Relaxed crystal structures

K3Cu2SiAs3 (P-62m), relaxed in r2SCAN+rVV10:
{"group": "P-62m", "cell": {"a": 7.041, "c": 5.098}, "sites": [["Si", "1a", 0, 0, 0], ["Cu", "2c", "1/3", "2/3", 0], ["As", "3f", 0.3286, 0, 0], ["K", "3g", 0.6538, 0, 0.5]]}

CuSiSe (P-3m1), relaxed in r2SCAN+rVV10:
{"group": "P-3m1", "cell": {"a": 3.999, "c": 8.547}, "sites": [["Si", "2d", "1/3", "2/3", 0.0388], ["Se", "2d", "1/3", "2/3", 0.3143], ["Cu", "2d", "1/3", "2/3", 0.6378]]}

K3LiCuSiAs3 (P-6), relaxed in r2SCAN+rVV10:
{"group": "P-6", "cell": {"a": 7.197, "c": 5.059}, "sites": [["Si", "1a", 0, 0, 0], ["Cu", "1c", "1/3", "2/3", 0], ["Li", "1e", "2/3", "1/3", 0], ["As", "3j", 0.3145, 0.9895, 0], ["K", "3k", 0.6504, -0.0084, 0.5]]}

Cs3NaCuSiAs3 (P-6), relaxed in r2SCAN+rVV10:
{"group": "P-6", "cell": {"a": 7.508, "c": 5.692}, "sites": [["Si", "1a", 0, 0, 0], ["Cu", "1c", "1/3", "2/3", 0], ["Na", "1e", "2/3", "1/3", 0], ["As", "3j", 0.2885, 0.9649, 0], ["Cs", "3k", 0.648, 1.0007, 0.5]]}

K3LiCuSiAs3 (P21/m), relaxed in r2SCAN+rVV10:
{"group": "P2_1/m", "cell": {"a": 7.221, "b": 10.03, "c": 7.215, "beta": 120.04}, "sites": [["Si", "2e", 0.3335, 0.25, -0.0012], ["Cu", "2e", 0.6662, 0.25, 0.6664], ["Li", "2e", -0.0029, 0.25, 0.3308], ["As", "2e", 0.6458, 0.25, 0.9873], ["As", "2e", 0.3438, 0.25, 0.3236], ["As", "2e", 0.0074, 0.25, 0.6852], ["K", "2a", 0, 0, 0], ["K", "4f", 0.3323, 0.0009, 0.6523]]}

K6LiCu3Si2As6 (R32), relaxed in r2SCAN+rVV10:
{"group": "R32", "cell": {"a": 14.227, "c": 15.239}, "sites": [["Si", "3a", 0, 0, 0], ["Si", "9d", 0.4972, 0, 0], ["Li", "6c", 0, 0, 0.3314], ["Cu", "18f", 0.3317, 0.1663, -0.0011], ["As", "9d", 0.163, 0, 0], ["As", "9d", 0.6625, 0, 0], ["As", "18f", 0.4959, 0.1601, -0.0009], ["K", "9e", 0.3378, 0, 0.5], ["K", "9e", 0.8334, 0, 0.5], ["K", "18f", 0.4977, 0.3368, 0.499]]}

Rb3NaCuSiAs3 (P-6), relaxed in r2SCAN+rVV10:
{"group": "P-6", "cell": {"a": 7.48, "c": 5.356}, "sites": [["Si", "1a", 0, 0, 0], ["Cu", "1c", "1/3", "2/3", 0], ["Na", "1e", "2/3", "1/3", 0], ["As", "3j", 0.2914, 0.9672, 0], ["Rb", "3k", 0.6487, 0.9926, 0.5]]}

Rb2CuZnSiAs3 (Pm), relaxed in r2SCAN+rVV10:
{"group": "Pm", "cell": {"a": 6.976, "b": 5.635, "c": 7.001, "beta": 119.83}, "sites": [["Si", "1a", 0, 0, 0], ["Cu", "1a", 0.3287, 0, 0.6588], ["Zn", "1a", 0.6558, 0, 0.3288], ["As", "1a", 0.3198, 0, 0.9872], ["As", "1a", 0, 0, 0.3254], ["As", "1a", 0.6701, 0, 0.6763], ["Rb", "1b", 0.6438, 0.5, 0.9797], ["Rb", "1b", 0.0052, 0.5, 0.649]]}

K2CuCdSiAs3 (Pm), relaxed in r2SCAN+rVV10:
{"group": "Pm", "cell": {"a": 7.095, "b": 5.264, "c": 7.18, "beta": 119.29}, "sites": [["Si", "1a", 0, 0, 0], ["Cu", "1a", 0.3254, 0, 0.6511], ["Cd", "1a", 0.6442, 0, 0.3257], ["As", "1a", 0.3011, 0, 0.9639], ["As", "1a", 0.0113, 0, 0.3222], ["As", "1a", 0.673, 0, 0.6952], ["K", "1b", 0.6434, 0.5, 0.9764], ["K", "1b", 0.0084, 0.5, 0.6497]]}

K2CuHgSiAs3 (Pm), relaxed in r2SCAN+rVV10:
{"group": "Pm", "cell": {"a": 7.118, "b": 5.232, "c": 7.18, "beta": 119.56}, "sites": [["Si", "1a", 0, 0, 0], ["Cu", "1a", 0.3249, 0, 0.6505], ["Hg", "1a", 0.6409, 0, 0.3248], ["As", "1a", 0.2987, 0, 0.9609], ["As", "1a", 0.0114, 0, 0.3219], ["As", "1a", 0.6709, 0, 0.6952], ["K", "1b", 0.6431, 0.5, 0.9841], ["K", "1b", -0.0035, 0.5, 0.6428]]}
